Relaxed crystal structures

CuCrZrS4 (Imma), relaxed in r2SCAN:
{"group": "Imma", "cell": {"a": 7.245, "b": 7.204, "c": 10.112}, "sites": [["Cu", "4e", 0, 0.25, 0.6203], ["Cr", "4a", 0, 0, 0], ["Zr", "4c", 0.25, 0.25, 0.25], ["S", "8h", 0, -0.0006, 0.7581], ["S", "8i", 0.2291, 0.25, 0.9977]]}

MgInCrS4 (Imma), relaxed in r2SCAN:
{"group": "Imma", "cell": {"a": 7.335, "b": 7.45, "c": 10.584}, "sites": [["Mg", "4e", 0, 0.25, 0.6246], ["In", "4a", 0, 0, 0], ["Cr", "4c", 0.25, 0.25, 0.25], ["S", "8h", 0, 0.0291, 0.2478], ["S", "8i", 0.2428, 0.25, 0.0199]]}

LuMgGaS4 (Imma), relaxed in r2SCAN:
{"group": "Imma", "cell": {"a": 7.436, "b": 7.576, "c": 10.742}, "sites": [["Lu", "4a", 0, 0, 0], ["Mg", "4e", 0, 0.25, 0.6247], ["Ga", "4c", 0.25, 0.25, 0.25], ["S", "8h", 0, 0.0278, 0.2487], ["S", "8i", 0.2451, 0.25, 0.0159]]}
